Relaxed structures from a DFT study of XeF2 adsorbed on hydroxylated monoclinic ZrO2(-111), with 4.5 bridging OH per nm²

They can include metastable forms and reference structures, such as a clean host or a free molecule. Learned potentials proposed many of the starting structures, and made any amorphous part.

A slab (F2H12O78XeZr36), relaxed in r2SCAN+rVV10 with the first 45 atoms held:
129
Lattice="11.9703 0 0 -4.9808 11.1149 0 0 0 31" pbc="T T F"
H 0.136 2.003 5.001
H 6.455 5.707 5.001
H 0.808 9.414 5
H 7.439 2.711 5.131
H 1.79 6.416 5.131
H -3.862 10.115 5.135
O -0.314 2.757 5.399
O 6.005 6.461 5.4
O 0.357 10.167 5.4
O 7.946 3.331 5.665
O 2.297 7.037 5.664
O -3.355 10.739 5.665
O 10.665 0.424 6.316
O 5.014 4.129 6.315
O -0.636 7.834 6.316
O 4.149 0.677 6.63
O 8.146 0.699 6.563
Zr 9.684 2.355 6.648
O -1.501 4.382 6.631
O 2.496 4.404 6.561
Zr 4.033 6.059 6.648
O -3.155 8.109 6.562
O 4.819 8.087 6.63
Zr -1.617 9.764 6.647
Zr 3.741 2.632 7.046
Zr -1.91 6.337 7.046
Zr 4.411 10.042 7.046
Zr 6.226 0.108 7.101
Zr 0.575 3.813 7.1
Zr 6.894 7.518 7.101
O 1.75 2.014 7.175
O 8.07 5.719 7.178
O 2.42 9.424 7.178
Zr 0.501 0.4 7.405
Zr 6.821 4.106 7.405
Zr 1.17 7.811 7.405
O 5.89 2.14 7.743
O 0.24 5.845 7.743
O 6.559 9.55 7.743
O -0.659 2.231 8.026
O 5.661 5.936 8.027
O 0.011 9.641 8.027
O 8.57 3.07 8.241
O 2.919 6.775 8.241
O -2.731 10.48 8.24
O 3.797 3.01 8.987
O -1.853 6.718 8.987
O 4.465 10.423 8.993
O 6.691 0.196 9.323
O 1.036 3.9 9.316
O 7.351 7.608 9.32
O 0.241 0.315 9.546
O 6.561 4.018 9.546
O 0.912 7.725 9.545
Zr 5.565 2.027 9.842
Zr -0.087 5.735 9.842
Zr 6.223 9.447 9.86
O 4.247 0.465 10.01
O -1.403 4.171 10.011
O 4.912 7.872 10.017
Zr -0.282 2.338 10.169
Zr 6.037 6.045 10.165
Zr 0.389 9.754 10.168
Zr 8.621 3.558 10.258
Zr 2.968 7.258 10.261
Zr -2.682 10.965 10.262
O 9.743 1.728 10.419
O 4.088 5.429 10.415
O -1.557 9.137 10.417
Zr 8.441 0.152 10.603
Zr 2.773 3.863 10.584
Zr -2.877 7.572 10.582
O 1.777 1.871 10.886
O 8.097 5.583 10.877
O 2.445 9.282 10.888
O 7.308 1.992 11.116
O 1.646 5.7 11.118
O -3.994 9.406 11.113
O 4.538 2.882 11.434
O -1.099 6.597 11.438
O 5.21 10.289 11.464
O -0.222 2.841 12.19
O 6.092 6.528 12.19
O 0.444 10.243 12.194
O 8.984 3.678 12.391
O 3.32 7.356 12.397
O -2.299 11.068 12.399
O 8.086 0.037 12.714
O 2.441 3.751 12.687
O -3.199 7.455 12.685
Zr 1.521 1.779 13.026
Zr 7.842 5.485 13.018
Zr 2.195 9.194 13.018
O 0.271 0.172 13.254
Zr 7.755 2.087 13.307
O 6.585 3.881 13.27
Zr 2.121 5.784 13.332
Zr -3.532 9.49 13.333
Zr 4.594 3.256 13.371
Zr -1.055 6.954 13.377
O 0.944 7.586 13.355
Zr 5.282 10.671 13.443
O 9.825 1.544 13.736
O 5.825 1.475 13.815
Zr -1.353 3.544 13.774
O 4.189 5.215 13.774
Zr 4.974 7.239 13.779
O -1.457 8.91 13.829
O 6.523 8.875 13.84
Zr -0.679 10.974 13.782
O 0.187 5.187 13.858
O 3.312 1.776 14.124
O -2.333 5.467 14.122
O 3.983 9.136 14.103
O 0.375 2.557 14.762
O 6.71 6.264 14.764
O 1.025 9.974 14.788
O 8.642 3.124 15.04
O -2.651 10.552 15.031
O 3.047 6.811 15.056
H 0.66 9.191 15.217
H 0.887 3.177 15.293
H 7.218 6.901 15.278
H 1.864 0.178 15.434
H 8.183 3.876 15.432
H 2.626 7.585 15.445
F 5.407 10.834 15.79
Xe 8.565 0.114 16.69
F 6.866 0.489 17.608

A slab (F2H12O78XeZr36), relaxed in r2SCAN+rVV10 with the first 45 atoms held:
129
Lattice="11.9703 0 0 -4.9808 11.1149 0 0 0 31" pbc="T T F"
H 0.136 2.003 5.001
H 6.455 5.707 5.001
H 0.808 9.414 5
H 7.439 2.711 5.131
H 1.79 6.416 5.131
H -3.862 10.115 5.135
O -0.314 2.757 5.399
O 6.005 6.461 5.4
O 0.357 10.167 5.4
O 7.946 3.331 5.665
O 2.297 7.037 5.664
O -3.355 10.739 5.665
O 10.665 0.424 6.316
O 5.014 4.129 6.315
O -0.636 7.834 6.316
O 4.149 0.677 6.63
O 8.146 0.699 6.563
Zr 9.684 2.355 6.648
O -1.501 4.382 6.631
O 2.496 4.404 6.561
Zr 4.033 6.059 6.648
O -3.155 8.109 6.562
O 4.819 8.087 6.63
Zr -1.617 9.764 6.647
Zr 3.741 2.632 7.046
Zr -1.91 6.337 7.046
Zr 4.411 10.042 7.046
Zr 6.226 0.108 7.101
Zr 0.575 3.813 7.1
Zr 6.894 7.518 7.101
O 1.75 2.014 7.175
O 8.07 5.719 7.178
O 2.42 9.424 7.178
Zr 0.501 0.4 7.405
Zr 6.821 4.106 7.405
Zr 1.17 7.811 7.405
O 5.89 2.14 7.743
O 0.24 5.845 7.743
O 6.559 9.55 7.743
O -0.659 2.231 8.026
O 5.661 5.936 8.027
O 0.011 9.641 8.027
O 8.57 3.07 8.241
O 2.919 6.775 8.241
O -2.731 10.48 8.24
O 3.812 3.044 8.969
O -1.842 6.727 8.985
O 4.466 10.417 9.001
O 6.687 0.187 9.306
O 1.034 3.904 9.314
O 7.343 7.612 9.318
O 6.561 4.02 9.548
O 0.913 7.728 9.536
O 0.244 0.315 9.551
Zr 5.569 2.033 9.834
Zr -0.085 5.74 9.856
Zr 6.199 9.456 9.869
O 4.243 0.456 9.969
O -1.393 4.182 10.026
O 4.912 7.881 10.039
Zr 0.388 9.741 10.119
Zr -0.276 2.344 10.194
Zr 6.057 6.035 10.207
Zr -2.673 10.984 10.25
Zr 8.622 3.585 10.283
Zr 2.974 7.258 10.259
O 9.747 1.742 10.42
O 4.104 5.427 10.452
O -1.564 9.148 10.451
Zr 8.449 0.169 10.592
Zr 2.772 3.86 10.554
Zr -2.881 7.537 10.556
O 1.8 1.877 10.866
O 8.113 5.601 10.886
O 2.441 9.286 10.88
O 7.322 1.973 11.067
O 1.656 5.71 11.107
O -4.012 9.398 11.098
O 4.44 2.772 11.402
O -1.093 6.637 11.447
O 5.238 10.376 11.518
O 0.439 10.28 12.145
O -0.18 2.779 12.21
O 6.121 6.603 12.207
O 9.037 3.698 12.401
O 3.32 7.382 12.404
O -2.386 11.068 12.429
O 8.055 0.06 12.703
O 2.475 3.765 12.68
O 6.475 3.914 12.734
O -3.188 7.455 12.675
Zr 2.178 9.19 13.01
Zr 1.613 1.853 13.054
Zr 7.814 5.418 13.134
Zr 7.718 2.175 13.245
Zr -3.633 9.394 13.183
O 0.191 0.222 13.306
Zr 4.611 3.3 13.311
Zr 2.112 5.815 13.329
O 0.893 7.657 13.279
Zr -1.093 7.043 13.392
Zr 5.049 10.739 13.533
O 0.177 5.288 13.743
O 6.423 8.913 13.721
Zr -0.602 11.006 13.663
O 5.837 1.547 13.779
Zr -1.262 3.652 13.843
O 4.197 5.233 13.791
Zr 4.979 7.273 13.768
O 9.65 1.641 13.901
O -1.662 9.108 14.019
O 3.386 1.722 14.121
O -2.288 5.543 14.081
O 3.9 9.186 14.167
O 0.98 0.002 14.539
O 0.557 2.707 14.644
O 1.022 10.026 14.722
O 7.791 3.699 14.779
O 6.652 6.306 14.765
O 2.969 6.834 15.027
H 1.539 10.603 15.297
H 6.923 11.016 15.312
H 8.5 3.691 15.443
H 6.573 5.625 15.443
H 2.518 7.574 15.448
H 0.527 2.502 15.581
F 5.908 10.914 15.609
F 10.347 3.531 15.793
Xe 7.996 0.899 17.171

A slab (F2H12O78XeZr36), relaxed in r2SCAN+rVV10 with the first 45 atoms held:
129
Lattice="11.9703 0 0 -4.9808 11.1149 0 0 0 31" pbc="T T F"
H 0.136 2.003 5.001
H 6.455 5.707 5.001
H 0.808 9.414 5
H 7.439 2.711 5.131
H 1.79 6.416 5.131
H -3.862 10.115 5.135
O -0.314 2.757 5.399
O 6.005 6.461 5.4
O 0.357 10.167 5.4
O 7.946 3.331 5.665
O 2.297 7.037 5.664
O -3.355 10.739 5.665
O 10.665 0.424 6.316
O 5.014 4.129 6.315
O -0.636 7.834 6.316
O 4.149 0.677 6.63
O 8.146 0.699 6.563
Zr 9.684 2.355 6.648
O -1.501 4.382 6.631
O 2.496 4.404 6.561
Zr 4.033 6.059 6.648
O -3.155 8.109 6.562
O 4.819 8.087 6.63
Zr -1.617 9.764 6.647
Zr 3.741 2.632 7.046
Zr -1.91 6.337 7.046
Zr 4.411 10.042 7.046
Zr 6.226 0.108 7.101
Zr 0.575 3.813 7.1
Zr 6.894 7.518 7.101
O 1.75 2.014 7.175
O 8.07 5.719 7.178
O 2.42 9.424 7.178
Zr 0.501 0.4 7.405
Zr 6.821 4.106 7.405
Zr 1.17 7.811 7.405
O 5.89 2.14 7.743
O 0.24 5.845 7.743
O 6.559 9.55 7.743
O -0.659 2.231 8.026
O 5.661 5.936 8.027
O 0.011 9.641 8.027
O 8.57 3.07 8.241
O 2.919 6.775 8.241
O -2.731 10.48 8.24
O 3.793 3.014 8.995
O -1.87 6.695 8.988
O 4.46 10.399 8.984
O 6.674 0.199 9.318
O 1.036 3.894 9.329
O 7.338 7.585 9.303
O 6.558 4.015 9.528
O 0.251 0.325 9.552
O 0.905 7.717 9.551
Zr -0.093 5.727 9.834
Zr 6.23 9.446 9.844
Zr 5.543 2.034 9.872
O 4.237 0.458 10.018
O -1.413 4.171 10.017
Zr 6.011 6.009 10.106
O 4.947 7.856 10.122
Zr -0.272 2.349 10.176
Zr 0.383 9.747 10.166
Zr 8.618 3.55 10.264
Zr 2.965 7.278 10.299
Zr -2.683 10.959 10.266
O 9.743 1.735 10.399
O 4.08 5.442 10.373
O -1.571 9.12 10.404
Zr 8.417 0.163 10.57
Zr 2.823 3.843 10.631
Zr -2.887 7.56 10.579
O 1.803 1.885 10.913
O 7.996 5.596 10.934
O 2.433 9.299 10.866
O 7.315 2.002 11.109
O 1.655 5.693 11.084
O -4.017 9.381 11.093
O -1.142 6.569 11.437
O 5.21 10.326 11.412
O 4.561 2.896 11.46
O -0.191 2.837 12.199
O 0.418 10.229 12.193
O 9.043 3.652 12.395
O 5.85 6.139 12.357
O -2.349 11.011 12.378
O 3.242 7.438 12.469
O 8.091 0.033 12.66
O -3.266 7.421 12.671
O 2.556 3.835 12.793
Zr 1.534 1.754 13.036
Zr 2.164 9.201 13.044
Zr 7.912 5.411 13.089
O 4.784 5.495 13.124
Zr 1.971 5.821 13.233
O 0.262 0.174 13.288
Zr 7.804 2.045 13.341
O 6.68 3.789 13.329
O 0.85 7.597 13.27
Zr -3.564 9.485 13.325
Zr -1.113 6.963 13.38
Zr 5.238 10.656 13.361
Zr 4.699 3.201 13.529
O 6.438 8.898 13.72
O 5.857 1.446 13.842
O 9.867 1.499 13.751
Zr -1.327 3.52 13.807
O 0.131 5.186 13.798
O -1.527 8.905 13.771
Zr -0.702 10.914 13.787
O 3.335 1.665 14.039
O -2.314 5.439 14.176
Zr 4.98 7.39 14.155
O 3.91 9.247 14.193
O 6.867 6.295 14.68
O 0.427 2.57 14.766
O 0.992 9.943 14.757
O 3.081 6.315 14.9
O 8.732 3.08 15.047
O -2.686 10.513 15.03
H 0.96 3.143 15.327
F 4.269 3.978 15.316
H 1.84 0.135 15.453
H 8.275 3.791 15.511
H 3.401 5.623 15.502
H 1.493 10.355 15.467
H 7.104 6.442 15.599
F 5.147 7.554 16.08
Xe 6.565 4.457 17.882

A slab (F2H12O78XeZr36), relaxed in r2SCAN+rVV10 with the first 45 atoms held:
129
Lattice="11.9703 0 0 -4.9808 11.1149 0 0 0 31" pbc="T T F"
H 0.136 2.003 5.001
H 6.455 5.707 5.001
H 0.808 9.414 5
H 7.439 2.711 5.131
H 1.79 6.416 5.131
H -3.862 10.115 5.135
O -0.314 2.757 5.399
O 6.005 6.461 5.4
O 0.357 10.167 5.4
O 7.946 3.331 5.665
O 2.297 7.037 5.664
O -3.355 10.739 5.665
O 10.665 0.424 6.316
O 5.014 4.129 6.315
O -0.636 7.834 6.316
O 4.149 0.677 6.63
O 8.146 0.699 6.563
Zr 9.684 2.355 6.648
O -1.501 4.382 6.631
O 2.496 4.404 6.561
Zr 4.033 6.059 6.648
O -3.155 8.109 6.562
O 4.819 8.087 6.63
Zr -1.617 9.764 6.647
Zr 3.741 2.632 7.046
Zr -1.91 6.337 7.046
Zr 4.411 10.042 7.046
Zr 6.226 0.108 7.101
Zr 0.575 3.813 7.1
Zr 6.894 7.518 7.101
O 1.75 2.014 7.175
O 8.07 5.719 7.178
O 2.42 9.424 7.178
Zr 0.501 0.4 7.405
Zr 6.821 4.106 7.405
Zr 1.17 7.811 7.405
O 5.89 2.14 7.743
O 0.24 5.845 7.743
O 6.559 9.55 7.743
O -0.659 2.231 8.026
O 5.661 5.936 8.027
O 0.011 9.641 8.027
O 8.57 3.07 8.241
O 2.919 6.775 8.241
O -2.731 10.48 8.24
O 3.793 2.994 8.989
O -1.841 6.713 8.978
O 4.466 10.42 8.997
O 6.686 0.199 9.331
O 1.039 3.891 9.317
O 7.342 7.61 9.307
O 6.555 4.01 9.541
O 0.905 7.721 9.548
O 0.252 0.322 9.552
Zr 5.569 2.033 9.849
Zr -0.081 5.73 9.854
Zr 6.202 9.454 9.856
O -1.399 4.172 10.016
O 4.912 7.88 10.037
O 4.253 0.464 10.055
Zr -0.275 2.338 10.184
Zr 6.033 6.04 10.16
Zr 0.395 9.748 10.188
Zr 8.624 3.553 10.251
Zr 2.96 7.256 10.259
Zr -2.669 10.982 10.278
O 9.744 1.73 10.403
O 4.083 5.429 10.394
O -1.573 9.142 10.432
Zr -2.87 7.55 10.524
Zr 8.444 0.154 10.607
Zr 2.78 3.86 10.581
O 8.09 5.576 10.849
O 1.79 1.87 10.916
O 2.459 9.278 10.863
O 7.316 1.99 11.12
O 1.645 5.689 11.109
O -4.004 9.404 11.085
O 4.548 2.909 11.435
O -1.113 6.607 11.437
O 5.249 10.34 11.492
O -0.223 2.82 12.201
O 6.077 6.49 12.183
O 0.42 10.134 12.219
O 8.982 3.691 12.381
O 3.289 7.341 12.396
O -2.377 11.062 12.487
O -3.219 7.423 12.612
O 8.065 0 12.7
O 2.427 3.75 12.687
Zr 7.824 5.473 13.005
Zr 2.148 9.145 13.016
Zr 1.577 1.852 13.093
Zr -3.591 9.382 13.175
O 0.202 0.18 13.305
Zr 7.763 2.085 13.314
O 6.598 3.877 13.292
Zr 2.062 5.775 13.339
O 0.879 7.554 13.305
Zr 4.61 3.272 13.385
Zr -1.112 6.998 13.389
Zr 5.086 10.622 13.502
O 9.789 1.525 13.691
O 4.174 5.223 13.744
O 6.452 8.854 13.716
O 5.835 1.485 13.759
Zr -1.374 3.574 13.764
O 0.108 5.197 13.772
Zr 4.942 7.21 13.772
Zr -0.616 11.011 13.893
O -1.703 8.952 13.978
O 3.339 1.803 14.107
O -2.373 5.51 14.126
O 3.922 9.088 14.154
O -4.004 11.099 14.552
O 0.358 2.65 14.733
O 6.691 6.267 14.749
O 1.158 9.975 14.676
O 8.697 3.138 15.018
O 2.965 6.769 15.042
H 7.199 6.84 15.333
H 6.918 10.967 15.305
H 8.253 3.882 15.441
H 0.333 2.124 15.536
H 2.529 7.521 15.458
H 1.226 9.989 15.632
F 5.897 10.871 15.604
F -0.977 10.935 15.81
Xe 5.109 3.436 16.832
